Relaxed structures from a DFT study of N at the coincidence interface of Mo(110) with N-terminated TiN(111)

They can include metastable forms and reference structures, such as a clean host or a free molecule. Learned potentials proposed many of the starting structures, and made any amorphous part.

A slab (Mo83N53Ti39), relaxed in r2SCAN with the first 40 atoms held:
175
Lattice="7.2762 2.5725 0 -1.819 12.8626 0 0 0 32.88" pbc="T T F"
Ti 1.447 0.794 12.41
Ti 2.827 3.326 12.444
Ti 5.783 3.336 12.438
Ti 1.125 11.125 12.406
Ti 4.052 11.103 12.439
Ti 2.544 13.684 12.387
Ti 5.472 13.695 12.376
Ti -0.108 3.313 12.483
Ti 4.223 5.902 12.506
Ti -0.28 8.522 12.495
Ti 5.615 8.504 12.55
Ti 1.272 5.947 12.568
Ti 2.655 8.497 12.605
N 1.364 2.379 13.618
N 4.292 2.438 13.577
N 1.12 12.862 13.637
N 5.439 15.36 13.578
N 2.763 4.922 13.72
N 5.657 4.893 13.733
N -0.326 10.363 13.742
N 4.077 12.933 13.737
N -0.099 4.889 13.768
N 4.308 7.502 13.803
N 2.532 10.395 13.789
N 5.403 10.395 13.829
N 1.118 7.726 13.937
Mo 1.327 3.854 15.044
Mo 4.039 3.883 15.068
Mo 5.771 6.43 15.09
Mo 2.882 6.502 15.072
Mo 1.113 11.383 15.127
Mo 5.624 13.909 15.115
Mo 2.06 1.147 15.241
Mo 6.667 3.719 15.226
Mo -0.511 8.806 15.199
Mo 3.935 11.397 15.161
Mo 2.918 13.994 15.183
Mo 0.17 6.25 15.302
Mo 4.79 8.903 15.285
Mo 2.164 9.014 15.379
N 1.363 2.516 6.519
N 4.303 2.508 6.507
N 5.699 5.094 6.538
N -0.302 10.194 6.533
N 1.09 12.778 6.503
N 4.033 12.771 6.515
N 5.425 15.36 6.5
N -0.176 5.085 6.577
N 2.76 5.092 6.558
N 1.231 7.635 6.587
N 4.165 7.645 6.587
N 2.636 10.193 6.555
N 5.572 10.198 6.574
Ti -0.104 1.63 7.283
Ti 2.834 1.625 7.273
Ti 1.299 4.21 7.331
Ti 4.235 4.208 7.304
Ti -0.384 11.911 7.28
Ti 2.557 11.912 7.297
Ti 5.499 11.915 7.321
Ti 3.953 14.485 7.274
Ti -0.234 6.781 7.385
Ti 2.702 6.784 7.379
Ti 5.639 6.787 7.36
Ti 1.163 9.346 7.35
Ti 4.104 9.349 7.372
N 1.432 0.797 8.807
N 2.82 3.378 8.849
N 5.766 3.375 8.823
N 1.159 11.055 8.845
N 2.554 13.647 8.806
N 5.497 13.635 8.82
N -0.117 3.372 8.877
N 1.287 5.933 8.917
N 4.218 5.938 8.901
N -0.245 8.485 8.899
N 2.691 8.491 8.92
N 5.625 8.498 8.921
N 4.093 11.053 8.874
Ti 1.372 2.463 9.946
Ti 5.439 15.339 9.949
Ti 4.321 2.474 9.951
Ti 5.705 5.049 9.968
Ti 2.761 5.055 10.002
Ti -0.303 10.201 9.984
Ti 2.642 10.196 10.018
Ti 5.59 10.205 10.05
Ti 1.105 12.768 9.954
Ti 4.034 12.773 9.964
Ti -0.167 5.066 10.06
Ti 1.248 7.634 10.095
Ti 4.177 7.643 10.088
N -0.066 1.634 11.197
N 2.874 1.64 11.173
N 4.273 4.203 11.227
N -0.345 11.934 11.176
N 2.589 11.936 11.207
N 5.526 11.935 11.243
N 3.993 14.505 11.169
N 1.329 4.204 11.273
N -0.211 6.778 11.333
N 2.729 6.773 11.337
N 5.67 6.769 11.3
N 1.195 9.359 11.295
N 4.12 9.353 11.329
Mo 2.981 2.509 17.34
Mo 5.729 2.488 17.339
Mo 0.26 2.512 17.376
Mo 2.101 5.077 17.383
Mo 4.808 5.091 17.383
Mo -0.623 12.755 17.377
Mo 2.093 12.762 17.404
Mo 4.816 12.761 17.419
Mo -0.648 5.048 17.473
Mo 1.176 7.627 17.499
Mo 3.908 7.618 17.477
Mo 0.252 10.208 17.451
Mo 2.998 10.229 17.518
Mo 5.72 10.215 17.491
Mo 2.084 1.209 19.621
Mo 1.197 3.768 19.64
Mo 3.923 3.777 19.618
Mo 6.641 3.776 19.618
Mo 2.979 14.069 19.638
Mo 0.276 6.334 19.68
Mo 3.005 6.335 19.663
Mo 5.738 6.34 19.65
Mo -0.661 8.922 19.686
Mo 2.076 8.915 19.692
Mo 4.815 8.914 19.702
Mo -1.58 11.499 19.657
Mo 1.145 11.503 19.67
Mo 3.885 11.5 19.676
Mo 0.262 2.489 21.861
Mo 2.986 2.489 21.862
Mo 5.707 2.492 21.879
Mo -0.63 5.055 21.89
Mo 2.092 5.059 21.878
Mo 4.819 5.051 21.875
Mo 1.18 7.641 21.908
Mo 3.914 7.629 21.896
Mo 0.268 10.223 21.886
Mo 2.995 10.216 21.884
Mo 5.726 10.204 21.884
Mo -0.673 12.777 21.877
Mo 2.077 12.79 21.867
Mo 4.813 12.799 21.894
Mo 2.09 1.223 24.039
Mo 1.195 3.773 24.142
Mo 3.915 3.784 24.102
Mo 6.661 3.764 24.124
Mo 2.992 6.343 24.136
Mo 5.733 6.351 24.131
Mo -0.677 8.937 24.123
Mo 2.057 8.925 24.136
Mo 4.776 8.903 24.12
Mo 1.154 11.538 24.096
Mo 3.896 11.472 24.082
Mo 3.017 14.051 24.115
Mo 0.248 6.348 24.155
Mo -1.54 11.491 24.175
Mo 0.342 2.463 26.199
Mo 3.068 2.463 26.229
Mo 5.762 2.593 26.196
Mo -0.641 5.075 26.237
Mo 4.848 5.071 26.238
Mo 2.882 10.265 26.22
Mo 2.116 5.039 26.266
Mo 1.207 7.594 26.299
Mo 3.92 7.642 26.258
Mo 0.182 10.148 26.279
Mo 5.675 10.225 26.315
Mo 0.802 12.819 26.388
Mo 3.294 12.774 26.414
N -0.302 8.614 27.351

A slab (Mo83N52Ti39), relaxed in r2SCAN with the first 40 atoms held:
174
Lattice="7.2762 2.5725 0 -1.819 12.8626 0 0 0 32.88" pbc="T T F"
Ti 1.447 0.794 12.41
Ti 2.827 3.326 12.444
Ti 5.783 3.336 12.438
Ti 1.125 11.125 12.406
Ti 4.052 11.103 12.439
Ti 2.544 13.684 12.387
Ti 5.472 13.695 12.376
Ti -0.108 3.313 12.483
Ti 4.223 5.902 12.506
Ti -0.28 8.522 12.495
Ti 5.615 8.504 12.55
Ti 1.272 5.947 12.568
Ti 2.655 8.497 12.605
N 1.364 2.379 13.618
N 4.292 2.438 13.577
N 1.12 12.862 13.637
N 5.439 15.36 13.578
N 2.763 4.922 13.72
N 5.657 4.893 13.733
N -0.326 10.363 13.742
N 4.077 12.933 13.737
N -0.099 4.889 13.768
N 4.308 7.502 13.803
N 2.532 10.395 13.789
N 5.403 10.395 13.829
N 1.118 7.726 13.937
Mo 1.327 3.854 15.044
Mo 4.039 3.883 15.068
Mo 5.771 6.43 15.09
Mo 2.882 6.502 15.072
Mo 1.113 11.383 15.127
Mo 5.624 13.909 15.115
Mo 2.06 1.147 15.241
Mo 6.667 3.719 15.226
Mo -0.511 8.806 15.199
Mo 3.935 11.397 15.161
Mo 2.918 13.994 15.183
Mo 0.17 6.25 15.302
Mo 4.79 8.903 15.285
Mo 2.164 9.014 15.379
N 1.363 2.516 6.519
N 4.303 2.508 6.507
N 5.698 5.094 6.538
N -0.302 10.194 6.533
N 1.09 12.778 6.503
N 4.032 12.771 6.515
N 5.425 15.36 6.5
N -0.176 5.085 6.577
N 2.76 5.092 6.558
N 1.231 7.635 6.587
N 4.165 7.645 6.587
N 2.636 10.193 6.555
N 5.572 10.198 6.574
Ti -0.104 1.63 7.282
Ti 2.834 1.625 7.273
Ti 1.299 4.21 7.331
Ti 4.235 4.208 7.304
Ti -0.384 11.911 7.28
Ti 2.557 11.912 7.297
Ti 5.499 11.915 7.321
Ti 3.953 14.485 7.273
Ti -0.234 6.782 7.385
Ti 2.702 6.784 7.379
Ti 5.639 6.787 7.36
Ti 1.163 9.346 7.35
Ti 4.104 9.349 7.372
N 1.431 0.797 8.807
N 2.82 3.378 8.849
N 5.766 3.375 8.823
N 1.159 11.055 8.845
N 2.554 13.647 8.806
N 5.497 13.635 8.82
N -0.117 3.372 8.877
N 1.287 5.933 8.917
N 4.218 5.938 8.902
N -0.246 8.485 8.899
N 2.691 8.491 8.92
N 5.625 8.498 8.921
N 4.093 11.053 8.874
Ti 1.372 2.463 9.945
Ti 5.439 15.34 9.95
Ti 4.321 2.474 9.951
Ti 5.705 5.049 9.968
Ti 2.761 5.055 10.002
Ti -0.304 10.201 9.984
Ti 2.642 10.196 10.018
Ti 5.59 10.205 10.05
Ti 1.106 12.768 9.954
Ti 4.035 12.773 9.964
Ti -0.167 5.067 10.06
Ti 1.248 7.635 10.095
Ti 4.176 7.643 10.088
N -0.066 1.634 11.197
N 2.874 1.64 11.173
N 4.272 4.203 11.226
N -0.345 11.934 11.176
N 2.589 11.936 11.207
N 5.526 11.935 11.242
N 3.993 14.505 11.169
N 1.329 4.204 11.273
N -0.211 6.778 11.333
N 2.729 6.773 11.337
N 5.67 6.769 11.3
N 1.194 9.359 11.295
N 4.12 9.353 11.33
Mo 2.981 2.509 17.342
Mo 5.729 2.489 17.338
Mo 0.261 2.512 17.374
Mo 2.102 5.076 17.382
Mo 4.809 5.092 17.385
Mo 0.252 10.209 17.449
Mo -0.623 12.756 17.378
Mo 2.093 12.762 17.403
Mo 4.817 12.762 17.419
Mo -0.647 5.049 17.474
Mo 1.178 7.627 17.5
Mo 3.909 7.618 17.477
Mo 3 10.23 17.518
Mo 5.722 10.215 17.49
Mo 2.085 1.21 19.62
Mo 1.198 3.769 19.643
Mo 3.924 3.778 19.62
Mo 6.643 3.777 19.622
Mo 2.98 14.068 19.641
Mo 0.277 6.334 19.679
Mo 3.008 6.339 19.669
Mo 5.74 6.339 19.651
Mo -0.659 8.922 19.684
Mo 2.076 8.916 19.69
Mo 4.817 8.915 19.701
Mo -1.577 11.501 19.656
Mo 1.147 11.504 19.669
Mo 3.886 11.499 19.673
Mo 0.265 2.488 21.863
Mo 2.987 2.491 21.867
Mo 5.709 2.494 21.878
Mo 4.823 5.05 21.88
Mo -0.631 5.056 21.896
Mo 2.095 5.055 21.88
Mo 1.182 7.641 21.903
Mo 3.915 7.627 21.891
Mo 0.269 10.22 21.894
Mo 3 10.217 21.887
Mo 5.732 10.207 21.887
Mo -0.662 12.779 21.883
Mo 2.076 12.793 21.864
Mo 4.816 12.805 21.89
Mo 2.093 1.218 24.05
Mo 1.199 3.775 24.148
Mo 3.921 3.78 24.108
Mo 6.665 3.767 24.123
Mo 0.268 6.345 24.142
Mo 3.003 6.346 24.136
Mo 5.738 6.35 24.138
Mo -0.679 8.937 24.134
Mo 2.073 8.916 24.118
Mo 1.148 11.522 24.119
Mo 3.89 11.485 24.062
Mo 3.013 14.048 24.111
Mo 4.801 8.921 24.155
Mo -1.56 11.497 24.155
Mo 3.092 2.444 26.23
Mo 0.336 2.482 26.211
Mo 5.8 2.585 26.191
Mo 4.848 5.07 26.235
Mo 1.159 7.634 26.234
Mo 0.202 10.126 26.195
Mo 5.665 10.217 26.212
Mo 2.906 10.265 26.235
Mo -0.634 5.061 26.258
Mo 2.103 5.053 26.258
Mo 3.905 7.644 26.258
Mo 0.841 12.813 26.409
Mo 3.346 12.762 26.409
